Relaxed structures: Be3Co on amorphous SiO2

The learned potential PET-MAD made the oxide and the electrode by melting and quenching. DFT then relaxed the atoms toward forces of 0.1 eV/Å.

A periodic stack of oxide and electrode (Be102Co34O68Si34), relaxed in r2SCAN:
238
Lattice="10.5 0 0 0 10.5 0 0 0 27.0048" pbc="T T T"
O 6.579 4.65 0.124
O 7.989 10.371 0.15
O 2.008 2.1 0.379
O 5.494 8.235 0.375
Si 1.125 3.478 0.485
O 1.667 9.97 0.605
O 1.821 4.915 0.65
O 1.05 7.406 0.998
Si 6.46 5.411 1.52
O 7.748 6.47 1.629
Si 1.759 8.711 1.623
O 0.037 3.393 1.695
O 4.978 6.064 1.661
Si 4.771 7.679 1.697
Si 8.341 10.453 1.698
O 3.291 8.262 1.89
O 9.861 0.415 1.965
O 7.269 0.952 2.403
O 8.13 9.038 2.457
O 6.936 4.713 2.957
O 5.61 8.2 2.971
O 1 9.14 2.994
Si 8.126 5.869 3.131
Si 0.262 0.058 3.283
Si 10.341 3.805 3.257
O 9.597 5.26 3.363
O 1.418 1.169 3.509
Si 7.086 8.441 3.519
Si 6.733 0.967 3.905
O 5.23 1.495 3.978
O 9.434 2.734 4.032
O 1.305 3.746 4.001
O 7.778 7.111 4.156
O 6.745 9.79 4.516
O 9.757 0.117 4.561
Si 1.631 2.288 4.669
O 7.628 1.591 5.041
Si 9.281 1.573 5.236
O 3.057 2.12 5.329
Si 4.604 1.707 5.494
O 0.483 2.015 5.819
O 4.823 0.199 6.124
O 5.714 8.11 6.159
Si 6.055 9.653 6.155
O 5.354 2.839 6.269
O 9.125 1.403 6.951
Be 5.654 6.861 6.971
O 7.253 10.15 7.074
Be 0.152 1.716 7.335
Be 5.588 3.857 7.279
Si 8.048 0.663 8.148
Co 5.728 5.476 8.479
Be 2.214 2.332 8.638
Be 7.84 5.807 8.612
Be 3.72 4.376 8.721
Be 1.316 0.41 8.855
Be 7.342 3.822 8.895
Be 4.284 6.873 8.888
Be 0.038 8.962 8.873
Be 3.446 0.549 8.978
Be 0.067 4.33 8.964
Be 6.579 7.432 8.96
Be 2.44 9.043 8.966
Be 2.373 5.939 9.336
Be 6.443 1.896 9.432
Be 9.675 6.744 9.367
Be 0.352 2.186 9.476
Be 8.447 8.898 9.493
Be 4.599 9.003 9.499
Be 9.649 0.257 9.813
Be 5.482 3.709 9.765
Co 1.899 3.994 9.9
Be 1.141 7.569 9.912
Be 8.756 2.43 10.022
Co 8.908 4.737 10.117
Be 3.819 2.464 10.186
Be 6.734 5.342 10.346
Be 5.205 0.273 10.404
Be 7.428 0.381 10.365
Co 3.18 7.708 10.491
Be 6.647 8.892 10.524
Be 0.56 5.585 10.57
Co 1.927 1.504 10.735
Co 4.31 5.233 10.687
Be 5.497 7.072 10.661
Co 7.928 7.092 10.664
Co 1.029 9.618 10.657
Be 3.178 10.091 10.828
Be 9.867 8.185 10.921
Be 0.004 3.436 11.208
Be 7.183 3.373 11.214
Be 2.444 5.894 11.476
Be 4.814 8.892 11.641
Co 8.586 9.664 11.673
Be 10.389 0.842 11.825
Co 5.89 1.709 11.758
Be 2.732 3.756 11.792
Be 9.564 6.11 11.892
Be 4.942 3.57 11.999
Be 8.048 1.321 12.13
Co 0.875 7.359 12.061
Be 6.491 10.066 12.226
Be 3.404 1.837 12.252
Be 6.221 5.501 12.364
Be 4.415 7.053 12.389
Be 2.714 8.561 12.431
Co 6.698 7.851 12.492
Co 2.062 0.121 12.618
Co 8.541 4.348 12.571
Co 0.962 4.817 12.632
Be 4.481 0.176 12.748
Be 0.147 9.407 12.744
Be 1.356 2.394 12.8
Be 3.916 5.154 12.952
Be 9.607 2.495 13.069
Be 9.074 8.012 13.054
Be 6.976 2.732 13.429
Be 7.966 6.308 13.596
Be 2.17 6.376 13.557
Be 4.839 2.175 13.705
Co 9.139 0.59 13.843
Be 10.474 6.503 13.946
Co 5.263 8.999 13.925
Be 6.248 0.67 13.979
Co 2.842 3.602 14.007
Be 10.164 4.112 14.034
Be 0.695 0.506 14.066
Be 7.779 9.535 14.052
Be 3.221 9.762 14.145
Co 5.509 6.311 14.195
Be 2.599 1.39 14.342
Co 1.469 8.493 14.253
Be 4.943 4.084 14.396
Be 7.062 4.524 14.449
Be 3.662 7.645 14.374
Be 6.948 7.869 14.686
Co 0.634 2.458 14.965
Co 8.641 2.99 14.956
Be 1.256 4.89 15.053
Be 10.151 9.443 15.206
Be 9.06 5.279 15.276
Be 3.582 5.505 15.287
Be 7.658 1.109 15.437
Co 9.05 7.566 15.404
Be 4.637 0.535 15.544
Be 3.873 2.449 15.474
Be 2.015 6.934 15.549
Co 6.065 2.609 15.608
Be 7.217 6.238 15.682
Be 1.811 10.147 15.713
Be 9.739 1.136 15.85
Be 5.22 7.455 15.931
Co 6.239 9.603 15.932
Be 5.619 5.027 16.053
Co 3.715 9.057 16.057
Be 1.963 3.408 16.281
Be 0.144 6.353 16.452
Co 8.504 10.01 16.537
Co 7.606 4.381 16.608
Co 1.102 8.342 16.741
Co 3.968 3.883 16.804
Co 2.548 1.312 16.877
Be 7.475 8.014 16.929
Be 8.399 2.396 17.045
Co 10.158 4.15 16.996
Co 2.1 5.531 17.079
Be 6.473 1.007 17.181
Be 0.521 2.119 17.234
Be 8.675 6.132 17.155
Be 3.101 7.511 17.295
Be 0.331 10.317 17.294
Be 9.617 8.406 17.377
Be 4.58 1.916 17.474
Be 5.952 3.641 17.61
Be 4.256 5.796 17.595
Be 6.507 6.108 17.71
Be 2.489 9.69 17.731
Co 4.715 10.29 17.75
Be 5.259 8.149 17.851
Be 6.801 9.659 18.092
Be 2.67 3.097 18.263
Be 8.073 4.351 18.506
Be 1.178 7.271 18.456
Be 3.436 0.745 19.03
Si 0.291 4.038 18.985
O 1.823 3.288 19.641
O 7.695 4.92 19.812
O 1.483 6.898 19.827
O 10.143 4.299 20.505
O 2.976 0.961 20.733
Si 1.965 2.353 20.991
Si 8.753 5.087 20.98
O 0.534 1.553 21.069
Si 2.298 7.15 21.148
O 9.207 6.617 21.232
O 2.982 8.673 21.18
O 3.39 5.943 21.391
O 10.095 9.065 21.394
Si 10.475 0.126 21.765
Si 2.828 10.136 21.837
O 2.671 3.372 22.081
Si 10.122 7.583 22.132
O 9.022 0.629 22.226
O 7.981 4.526 22.311
O 1.164 7.1 22.32
O 5.199 4.163 22.427
Si 3.649 4.711 22.43
O 1.373 10.33 22.566
Si 6.697 3.837 23.031
O 7.054 2.228 23.081
O 3.809 10.393 23.092
Si 8.401 1.417 23.471
O 9.511 7.451 23.638
O 3.297 5.455 23.867
O 9.591 2.41 24.003
O 2.821 8.258 24.249
Si 3.32 9.805 24.542
O 8.224 0.32 24.642
O 6.66 4.346 24.562
Si 3.484 6.823 24.733
O 5.064 7.138 24.928
Si 9.554 7.067 25.21
O 2.269 0.312 25.267
O 7.028 8.69 25.309
O 4.614 9.718 25.492
Si 9.825 2.543 25.595
O 8.442 5.939 25.634
O 0.452 6.402 25.693
Si 8.243 9.642 25.741
Si 5.543 8.428 25.787
Si 7.588 4.564 25.857
O 9.446 8.558 25.905
O 0.454 3.607 26.011
O 10.422 1.119 26.194
O 8.449 3.201 26.166
O 2.958 6.655 26.251
Si 1.475 0.736 26.626
Si 1.523 6.323 26.899

A periodic stack of oxide and electrode (Be102Co34O68Si34), relaxed in r2SCAN:
238
Lattice="10.5 0 0 0 10.5 0 0 0 25.1163" pbc="T T T"
Si 5.676 5.537 0.346
O 8.083 3.416 0.41
Si 2.907 6.621 0.466
O 2.141 5.194 0.68
O 4.568 10.317 0.688
O 4.444 6.412 0.844
O 7.139 10.476 0.803
Si 3.256 0.775 0.88
O 8.291 7.802 0.902
Si 9.917 7.774 0.871
O 10.325 6.211 1.016
O 1.96 10.337 1.074
O 0.063 3.517 1.19
Si 0.752 4.978 1.481
O 6.792 5.591 1.521
O 2.374 7.699 1.521
Si 9.063 3.043 1.635
Si 7.484 6.957 2.024
O 0.118 8.722 2.014
Si 1.718 9.066 2.038
O 8.91 1.459 2.07
Si 7.478 0.653 2.232
O 3.396 1.776 2.188
O 6.452 1.877 2.562
O 6.307 7.845 2.673
O 8.605 3.991 2.862
O 0.999 4.987 3.083
O 8.651 6.713 3.105
O 4.836 3.705 3.392
O 2.518 9.528 3.371
O 7.242 10.126 3.483
Si 3.64 2.571 3.575
Si 6.029 2.681 3.879
Si 6.463 8.753 3.998
O 2.296 3.05 4.297
Si 8.656 3.985 4.473
Si 1.092 4.166 4.473
O 4.92 8.927 4.536
O 2.568 7.317 4.636
Si 3.26 8.794 4.627
O 4.796 1.734 4.652
Si 8.753 6.924 4.702
O 7.304 3.063 4.808
O 10.157 3.422 4.813
O 7.532 7.999 5.019
O 10.282 7.275 5.073
O 8.412 5.396 5.229
O 1.385 5.237 5.638
Si 1.325 6.922 5.707
O 2.736 9.567 5.944
Be 5.036 1.395 6.257
Be 2.709 0.055 7.089
Be 7.655 1.822 7.226
Co 1.941 8.333 7.332
Be 5.942 3.265 7.515
Be 4.39 4.761 7.735
Be 6.905 9.913 7.825
Be 5.139 6.76 7.949
Be 3.826 1.619 8.009
Be 1.773 1.869 8.027
Be 2.632 6.486 8.017
Be 0.332 7.168 8.018
Co 5.934 1.302 8.132
Be 9.226 9.665 8.065
Be 8.515 4.769 8.217
Be 0.291 4.529 8.3
Be 4.741 10.034 8.315
Be 9.535 2.641 8.377
Be 6.249 4.976 8.683
Be 7.678 6.906 8.713
Be 2.676 3.983 8.8
Be 3.592 8.306 8.775
Be 0.725 9.365 8.776
Be 0.032 0.873 8.867
Be 8.237 0.895 8.941
Co 7.538 3.089 9.056
Co 5.851 8.297 9.123
Co 4.693 3.306 9.276
Co 2.579 10.417 9.262
Co 3.867 5.762 9.533
Co 9.731 6.035 9.479
Be 7.797 8.908 9.537
Co 0.946 2.973 9.551
Be 9.793 8.098 9.61
Co 1.662 7.593 9.702
Be 2.922 2.198 9.848
Be 4.508 1.028 9.928
Be 1.411 5.383 9.893
Be 6.355 10.395 9.855
Be 9.512 3.966 10.009
Be 7.796 5.159 10.162
Co 9.422 10.051 10.233
Be 6.028 6.405 10.265
Be 6.108 2.055 10.355
Be 4.557 9.548 10.432
Be 4.338 7.566 10.595
Co 9.59 1.954 10.659
Be 0.922 0.789 10.752
Co 5.98 4.225 10.919
Be 8.308 7.205 10.909
Be 0.698 9.179 10.883
Be 7.772 0.973 11.015
Be 2.679 8.991 10.978
Co 2.876 4.26 11.125
Be 7.85 3.179 11.159
Be 0.267 6.817 11.212
Be 2.666 6.56 11.329
Be 6.183 8.407 11.366
Be 2.097 2.287 11.638
Be 0.67 3.955 11.553
Be 3.538 0.393 11.746
Co 5.758 0.343 11.921
Co 4.255 2.505 11.871
Be 9.228 5.35 11.909
Co 4.645 5.945 11.987
Be 6.978 5.827 12.137
Be 9.646 8.609 12.115
Be 7.802 9.757 12.118
Be 9.799 0.196 12.224
Be 6.426 2.388 12.417
Be 9.439 3.156 12.361
Co 4.156 8.665 12.444
Co 1.482 7.982 12.477
Be 1.519 10.334 12.735
Be 1.478 5.652 12.827
Co 0.502 1.863 12.87
Co 8.291 1.454 13.047
Be 5.479 4.172 13.021
Be 7.848 7.76 13.064
Be 1.902 3.614 13.22
Co 7.736 4.048 13.17
Be 5.674 7.209 13.221
Be 10.167 6.939 13.304
Be 3.52 4.736 13.41
Be 2.729 1.571 13.537
Be 3.187 6.922 13.46
Be 6.174 9.189 13.48
Co 10.348 4.458 13.698
Be 4.936 2.012 13.828
Be 6.57 0.6 14.047
Be 0.29 9.098 14.024
Be 8.537 5.943 14.069
Be 2.549 9.032 14.083
Co 4.321 10.46 14.106
Be 6.607 5.504 14.214
Co 8.475 9.554 14.175
Be 9.988 0.644 14.301
Be 9.356 2.737 14.489
Be 1.29 7.177 14.545
Be 7.179 2.585 14.627
Be 4.548 8.283 14.576
Be 1.16 2.648 14.816
Co 4.666 5.995 14.782
Co 1.562 0.336 14.995
Co 3.443 3.016 15.026
Co 2.031 5.184 15.096
Co 6.848 7.516 15.077
Be 5.515 3.863 15.185
Be 10.199 5.749 15.278
Co 9.71 7.763 15.406
Be 8.111 0.782 15.539
Co 8.164 4.38 15.621
Be 5.739 9.762 15.72
Co 5.68 1.616 15.806
Be 3.023 7.033 15.857
Be 9.949 9.883 15.942
Be 1.215 8.713 16.036
Be 3.835 0.691 16.15
Be 0.003 3.891 16.142
Co 3.32 9.153 16.144
Be 7.995 8.855 16.19
Be 0.061 1.439 16.333
Be 3.929 4.929 16.319
Be 6.322 5.584 16.267
Be 8.388 6.444 16.357
Be 5.07 7.614 16.413
Be 2.187 1.959 16.513
Be 0.947 6.628 16.528
Be 8.818 2.631 16.674
Be 6.721 3.256 16.732
Be 2.145 3.924 16.779
Be 4.308 2.797 16.941
Be 1.774 0.004 17.081
Be 6.018 1.104 17.678
Be 4.428 9.461 17.813
Be 0.96 2.387 18.061
O 6.314 0.976 19.092
O 8.455 2.279 19.688
O 0.856 2.432 19.703
Si 5.41 9.092 19.807
O 5.161 7.45 19.922
O 3.55 2.93 20.115
Si 6.933 1.917 20.194
O 0.613 6.216 20.315
O 6.134 3.323 20.353
Si 9.817 2.51 20.468
Si 2.162 2.593 20.84
O 6.87 9.167 20.762
Si 4.711 3.675 21.011
O 9.74 4.006 21.091
O 4.436 5.252 21.065
O 4.707 10.025 21.082
Si 5.298 6.61 21.278
Si 0.496 4.98 21.422
O 10.031 1.286 21.469
O 6.853 1.153 21.64
O 1.71 3.93 21.628
Si 0.808 7.283 21.571
O 2.298 7.857 21.585
O 6.803 6.125 21.688
O 2.354 1.365 21.849
Si 6.163 10.174 21.847
O 10.312 8.512 21.872
O 4.532 3.093 22.532
O 4.695 7.553 22.475
O 0.529 6.046 22.658
Si 3.243 8.137 22.87
Si 9.862 1.035 23.049
Si 7.535 6.291 23.121
O 8.177 7.748 23.148
O 6.951 3.45 23.168
Si 9.427 8.72 23.226
Si 2.325 0.651 23.312
O 3.042 9.7 23.287
O 8.898 10.261 23.286
O 8.673 5.174 23.535
O 6.069 9.878 23.468
O 9.409 2.479 23.605
O 0.758 0.574 23.681
Si 5.519 3.072 23.806
Si 8.34 3.638 23.945
O 2.735 7.22 24.104
O 6.363 6.25 24.211
O 2.993 1.504 24.549
O 5.718 1.683 24.535
O 10.325 8.367 24.533
Si 5.89 0.141 24.889
O 5.123 4.098 24.994

A periodic stack of oxide and electrode (Be102Co34O68Si34), relaxed in r2SCAN:
238
Lattice="10.5 0 0 0 10.5 0 0 0 26.9947" pbc="T T T"
O 2.337 6.866 0.031
Si 7.559 8.408 0.047
O 6.926 6.948 0.337
O 5.374 4.793 0.427
Si 3.483 7.865 0.589
Si 5.196 3.211 0.709
O 6.693 2.639 0.916
O 9.286 3.483 1.021
Si 0.217 4.257 1.105
Si 5.871 6.115 1.228
O 1.466 3.265 1.427
O 7.579 9.28 1.398
O 4.559 7.033 1.472
O 2.942 9.058 1.534
Si 8.067 2.703 1.773
O 4.155 3.033 1.938
O 8.535 1.191 1.99
O 2.463 1.031 2.344
Si 2.636 2.637 2.349
O 0.069 5.367 2.279
Si 8.312 10.189 2.504
O 6.599 5.722 2.617
O 9.79 9.613 2.772
Si 2.815 10.022 2.817
O 7.692 3.389 3.193
O 2.484 3.259 3.837
Si 7.319 4.853 3.79
Si 10.279 5.838 3.8
O 1.684 9.397 3.775
O 4.139 10.097 3.758
O 7.453 10.164 3.862
O 10.454 7.414 3.953
Si 0.15 8.986 3.974
O 8.756 5.484 4.236
O 0.947 5.218 4.737
O 0.408 1.553 4.779
Si 2.282 4.367 5.001
O 6.27 4.729 5.012
O 3.628 5.202 5.247
Si 4.281 0.097 5.299
Si 7.139 0.02 5.412
O 5.722 0.838 5.442
O 10.171 9.58 5.416
O 3 1.042 5.648
Si 9.99 0.631 5.819
O 5.485 7.072 5.849
O 8.417 0.93 5.947
Si 1.626 1.828 5.873
Si 5.119 5.499 5.886
O 1.883 3.382 6.269
O 6.935 9.17 6.259
O 4.273 9.347 6.354
O 0.59 1.12 7.033
Si 5.713 8.282 6.989
O 5.104 5.015 7.439
Be 3.762 9.182 7.845
Be 1.411 4.121 8.489
Be 5.525 6.075 8.548
Be 0.824 1.544 8.632
Be 4.106 4.448 8.777
Be 1.192 9.589 8.896
Be 9.371 3.416 9.015
Be 3.027 0.59 9.052
Be 3.435 6.848 9.073
Co 5.23 8.094 9.089
Be 7.158 8.902 9.159
Be 9.521 9.55 9.402
Be 4.894 2.155 9.527
Be 2.698 2.711 9.525
Be 1.357 7.122 9.456
Co 2.941 9 9.643
Be 7.439 2.334 9.841
Be 4.846 10.188 9.835
Be 9.616 1.438 10.045
Co 2.313 5.125 9.993
Be 8.157 6.087 9.983
Co 7.836 0.151 10.142
Co 0.553 3.077 10.09
Be 6.115 4.091 10.057
Be 10.455 5.203 10.08
Be 9.866 7.403 10.371
Co 1.403 0.579 10.483
Co 4.824 5.91 10.517
Co 8.441 4.136 10.691
Be 6.393 7.349 10.742
Be 4.022 3.826 10.875
Be 8.278 8.653 10.944
Be 0.979 8.77 10.865
Be 3.653 1.188 10.99
Be 2.779 7.256 11.016
Be 6.126 1.089 11.115
Be 6.286 9.433 11.1
Be 9.627 10.265 11.403
Be 2.013 2.504 11.633
Be 6.85 5.4 11.57
Co 0.878 6.533 11.615
Co 4.452 8.38 11.579
Be 2.877 9.863 11.59
Be 8.402 1.679 11.771
Be 1.358 4.475 11.9
Be 6.839 3.261 11.956
Be 3.271 5.477 11.991
Be 9.932 3.493 12.09
Be 9.248 6.013 12.117
Co 0.111 1.521 12.184
Be 4.768 2.34 12.315
Be 5.34 6.71 12.48
Co 9.865 8.345 12.498
Be 0.998 10.146 12.591
Co 4.906 0.097 12.678
Be 7.781 7.544 12.726
Co 7.666 10.001 12.723
Co 5.122 4.534 12.771
Be 1.584 8.012 12.888
Co 2.644 1.086 13.124
Be 8.303 4.38 13.098
Be 6.046 8.752 13.092
Be 6.666 1.446 13.185
Be 3.174 3.512 13.369
Be 3.403 7.223 13.371
Be 9.603 10.458 13.496
Be 6.791 5.72 13.637
Be 2.976 9.403 13.595
Co 1.081 3.146 13.676
Co 2.043 5.594 13.748
Co 8.854 2.265 13.825
Be 0.229 6.863 13.882
Be 10.316 4.811 14.001
Be 6.569 3.552 14.129
Be 0.457 1.199 14.368
Co 4.801 2.186 14.407
Co 8.673 6.301 14.426
Be 8.686 8.675 14.403
Be 0.442 9.001 14.379
Be 4.986 6.329 14.5
Co 4.651 8.521 14.544
Be 6.035 10.4 14.585
Be 3.897 0.278 14.828
Be 8.15 0.254 14.919
Be 6.712 7.538 14.903
Be 4.713 4.272 14.951
Be 7.036 1.896 15.165
Be 2.442 1.993 15.15
Co 2.13 7.941 15.174
Be 8.351 3.912 15.321
Be 2.174 4.157 15.372
Be 1.89 10.329 15.378
Be 0.088 3.08 15.537
Be 3.23 6.081 15.544
Be 6.684 5.479 15.739
Be 1.111 6.021 15.673
Co 10.001 10.125 15.83
Be 9.926 7.791 15.912
Be 5.108 1.23 16.237
Co 8.913 1.882 16.345
Be 5.948 9.074 16.296
Co 6.199 3.273 16.36
Be 9.499 5.659 16.367
Be 3.594 9.245 16.417
Be 3.928 3.013 16.556
Co 4.866 7.097 16.627
Be 8.114 9.252 16.578
Be 0.7 1.197 16.776
Co 7.811 7.101 16.775
Co 6.945 0.639 16.919
Co 3.072 0.949 16.99
Be 4.949 4.881 16.959
Be 1.191 9.138 17.001
Be 1.945 3.017 17.349
Be 7.737 4.587 17.349
Co 2.733 5.14 17.425
Be 2.882 7.345 17.418
Be 9.704 3.322 17.454
Be 0.69 4.866 17.526
Co 0.779 7.02 17.49
Be 9.077 0.262 17.768
Be 4.981 10.359 17.808
Be 6.424 6.109 18.042
Co 9.652 8.641 17.989
Be 5.388 2.065 18.135
Be 7.548 2.533 18.054
Be 5.735 8.157 18.25
Be 9.289 6.409 18.341
Be 7.106 9.808 18.469
Be 3.951 3.733 18.621
Be 4.393 5.893 18.641
Be 7.811 7.957 18.715
Co 6.065 4.087 18.76
Be 1.778 6.141 19.128
Be 7.69 4.912 19.537
O 8.96 5.75 19.826
Si 0.329 8.412 19.789
O 0.89 1.581 20.426
Be 6.255 2.977 20.374
O 0.914 6.659 20.438
O 1.595 9.458 20.362
O 0.365 4.218 20.791
Si 10.165 5.672 20.905
O 9.868 8.368 21.213
Si 1.502 0.297 21.256
Si 0.227 2.729 21.351
O 9.166 2.36 21.473
O 6.661 2.243 21.787
O 2.772 1.054 22.035
O 8.31 10.331 21.98
Si 8.121 1.39 22.175
O 9.371 5.78 22.328
Si 9.643 9.432 22.372
O 0.411 10.445 22.449
O 3.829 6.429 22.52
O 6.716 6.623 22.599
O 0.928 2.715 22.828
O 3.29 3.791 22.813
Si 2.496 2.355 23.019
Si 8.002 5.806 23.197
Si 5.253 6.789 23.301
Si 6.768 2.875 23.409
O 7.426 4.312 23.441
Si 3.509 5.198 23.604
O 7.904 1.76 23.755
O 9.402 8.773 23.823
O 5.205 8.277 23.924
O 5.406 2.655 24.167
O 4.967 5.522 24.35
O 2.908 1.905 24.52
O 8.439 6.458 24.611
O 2.353 5.384 24.73
O 4.842 0.196 24.937
Si 9.484 7.652 24.979
Si 4.416 1.73 25.066
O 0.494 7.115 25.127
Si 5.215 9.169 25.267
Si 1.459 6.08 25.902
O 6.677 9.175 25.932
O 4.152 8.551 26.297
O 9.04 8.241 26.421
O 4.506 2.343 26.538
O 0.561 4.979 26.691

A periodic stack of oxide and electrode (Be102Co34O68Si34), relaxed in r2SCAN:
238
Lattice="10.5 0 0 0 10.5 0 0 0 27.4735" pbc="T T T"
O 5.482 1.533 0.336
Si 9.776 7.55 0.965
O 3.213 0.573 1.172
O 8.292 8.179 1.194
Si 6.825 8.853 1.309
O 10.116 6.105 1.663
O 0.281 8.55 1.695
Si 5.957 1.336 1.861
O 6.673 10.372 1.968
O 5.977 7.758 2.164
O 1.065 0.348 2.334
O 6.599 2.762 2.394
Si 2.595 0.819 2.694
O 4.649 1.633 2.908
O 2.055 5.776 2.928
Si 0.204 9.627 2.863
Si 0.436 5.604 2.999
O 0.185 4.034 3.27
O 4.235 4.268 3.324
O 9.189 10.078 3.294
Si 5.315 3.083 3.427
O 2.097 2.189 3.497
Si 5.743 7.268 3.676
O 3.222 10.207 3.742
O 4.238 6.755 3.937
Si 3.262 5.445 3.983
Si 0.707 2.787 4.18
O 0.836 9.011 4.212
O 9.864 1.863 4.273
O 6.76 6.152 4.324
O 10.363 6.464 4.256
Si 9.031 0.529 4.613
O 6.025 8.607 4.586
O 5.958 3.079 4.876
O 7.446 0.668 4.966
Si 3.439 10.187 5.343
O 2.644 5.154 5.454
O 4.691 0.721 5.616
O 1.078 3.17 5.704
Si 10.18 6.701 5.832
Si 0.664 9.478 5.757
Si 7.158 6.132 5.929
O 9.779 10.319 5.885
O 1.984 10.396 6.042
Si 6.257 0.748 6.061
O 8.599 6.817 6.133
Si 5.536 8.483 6.122
O 3.953 8.793 6.077
Si 6.015 3.455 6.459
O 7.118 4.647 6.547
O 0.443 8.021 6.471
Si 1.676 4.368 6.684
O 0.304 5.472 6.686
O 6.039 7.078 6.698
O 6.283 9.766 6.931
O 6.544 1.994 7.043
O 4.598 3.834 6.995
Be 3.805 3.69 8.236
Be 0.409 5.751 8.337
Be 2.744 8.53 8.644
Be 6.233 9.712 8.555
Co 0.807 7.993 8.682
Be 0.198 10.101 8.904
Be 1.1 1.613 8.973
Co 1.705 4.089 9.05
Be 2.322 6.267 9.164
Be 8.318 10.418 9.361
Be 6.494 1.343 9.474
Be 8.941 2.192 9.632
Be 9.084 6.488 9.578
Co 2.184 10.311 9.646
Be 2.977 2.272 9.701
Be 9.961 4.444 9.728
Be 7.626 8.219 9.833
Be 9.605 8.641 9.826
Be 4.428 0.772 9.887
Be 7.926 4.58 10.013
Be 4.151 9.21 10.044
Be 3.564 4.521 10.073
Be 5.597 5.119 10.242
Be 5.655 7.686 10.195
Co 4.986 2.9 10.347
Be 0.431 2.804 10.461
Be 0.487 6.848 10.453
Co 6.224 9.842 10.508
Co 10.128 0.645 10.64
Be 7.073 2.863 10.7
Be 4.011 6.515 10.65
Co 2.461 7.879 10.655
Be 7.325 6.412 10.873
Be 7.976 1.04 11.126
Be 1.741 1.263 11.118
Be 0.722 9.148 11.055
Be 2.201 5.558 11.243
Be 8.327 9.545 11.246
Be 2.403 3.459 11.508
Be 5.955 1.234 11.604
Co 9.07 3.21 11.601
Co 9.159 7.53 11.645
Be 0.418 4.576 11.674
Be 2.996 10.036 11.66
Be 3.921 1.712 11.923
Co 6.763 4.517 11.879
Be 8.859 5.351 11.856
Be 6.862 8.203 11.923
Co 4.596 8.359 12.033
Be 5.534 6.385 12.097
Co 4.167 4.725 12.2
Be 5.424 3.046 12.452
Be 0.844 6.602 12.619
Be 3.3 6.739 12.642
Be 9.702 9.589 12.604
Be 0.348 2.495 12.662
Be 1.996 8.539 12.72
Co 0.987 0.17 12.783
Be 9.205 1.068 12.785
Be 5.015 10.281 12.765
Be 2.24 1.975 12.908
Be 7.422 2.364 12.906
Co 7.191 10.283 12.907
Co 7.268 6.392 13.359
Co 1.778 4.539 13.501
Be 8.206 8.383 13.532
Be 9.313 6.574 13.574
Be 7.989 4.357 13.709
Be 10.137 4.429 13.665
Co 3.204 0.332 13.768
Be 3.732 3.091 13.915
Be 5.713 4.53 13.933
Co 0.022 8.255 13.918
Be 6.061 8.546 13.86
Co 5.499 1.57 13.967
Be 3.755 8.628 14.094
Co 4.95 6.705 14.241
Co 9.27 2.597 14.291
Be 3.484 5.27 14.291
Co 2.256 7.146 14.402
Be 0.003 0.626 14.541
Be 7.682 1.029 14.495
Be 1.663 9.439 14.553
Co 1.468 2.258 14.696
Be 0.439 6.137 14.762
Be 8.903 9.867 14.769
Be 4.873 10.282 15.012
Be 7.116 2.921 15.068
Be 6.943 7.263 15.373
Be 3.621 1.583 15.53
Be 8.928 5.546 15.454
Be 9.212 7.816 15.517
Co 6.895 9.68 15.622
Be 5.165 3.129 15.806
Co 0.384 4.121 15.764
Co 6.788 5.017 15.762
Be 5.107 8.362 15.846
Co 2.909 3.744 15.857
Be 4.671 5.176 15.917
Be 1.684 0.517 15.958
Be 6.195 1.247 16.012
Be 10.362 2.014 16.009
Be 2.003 5.609 16.012
Be 3.519 7.011 16.037
Be 1.223 7.859 16.038
Co 0.069 9.567 16.147
Co 3.042 9.322 16.204
Be 8.756 3.514 16.275
Co 8.598 1.011 16.448
Be 1.645 2.417 16.958
Be 8.62 9.331 17.093
Co 8.088 6.947 17.2
Be 4.971 10.027 17.226
Be 5.71 6.426 17.328
Co 7.099 2.747 17.467
Be 9.802 5.17 17.496
Be 10.111 7.648 17.543
Be 6.547 8.478 17.452
Be 10.477 0.593 17.593
Be 6.949 0.33 17.657
Be 3.184 0.822 17.67
Be 7.545 4.962 17.73
Co 3.573 5.503 17.715
Be 5.444 4.183 17.791
Be 1.562 4.391 17.777
Be 1.982 6.873 17.846
Be 4.052 7.926 17.816
Be 1.392 9.15 17.83
Co 10.082 2.791 17.913
Be 3.479 3.114 17.903
Be 5.244 1.791 17.966
Be 8.621 1.291 18.858
Be 8.494 3.51 18.93
Be 1.123 1.97 18.957
Be 7.9 7.523 19.069
Be 3.319 5.951 19.589
O 8.357 0.262 20.027
Si 1.056 9.408 19.982
O 7.617 8.121 20.548
O 1.224 0.517 20.553
O 10.153 8.948 20.822
O 2.281 8.706 20.907
Si 8.66 9.558 20.979
O 3.487 6.345 21.157
O 6.045 5.954 21.293
O 4.999 8.397 21.337
Si 6.382 7.547 21.527
Si 3.444 7.988 21.662
O 1.835 2.548 21.919
O 4.101 3.94 21.964
Si 4.669 5.438 21.995
Si 1.359 1.005 22.079
O 8.185 9.768 22.532
Si 2.746 3.534 22.798
O 2.312 0.145 23.148
O 0.054 0.763 23.087
O 6.868 7.667 23.054
O 1.895 4.872 23.206
O 3.196 7.941 23.258
O 4.726 5.923 23.537
Si 7.637 8.896 23.788
Si 1.065 0.115 24.248
O 3.15 2.795 24.175
Si 3.896 7.027 24.408
Si 1.535 5.384 24.723
O 0.315 6.456 24.668
O 8.819 8.246 24.667
O 6.592 9.683 24.766
O 0.705 9.184 24.928
O 2.806 6.23 25.29
Si 10.264 7.874 25.28
O 1.285 1.268 25.381
O 4.783 7.913 25.394
Si 2.214 2.607 25.494
O 1.361 4.013 25.617
Si 5.48 9.282 25.905
O 4.316 10.397 26.198
O 3.217 2.329 26.718
O 10.114 7.585 26.859
Si 4.007 1.054 27.324
O 6.23 8.962 27.291
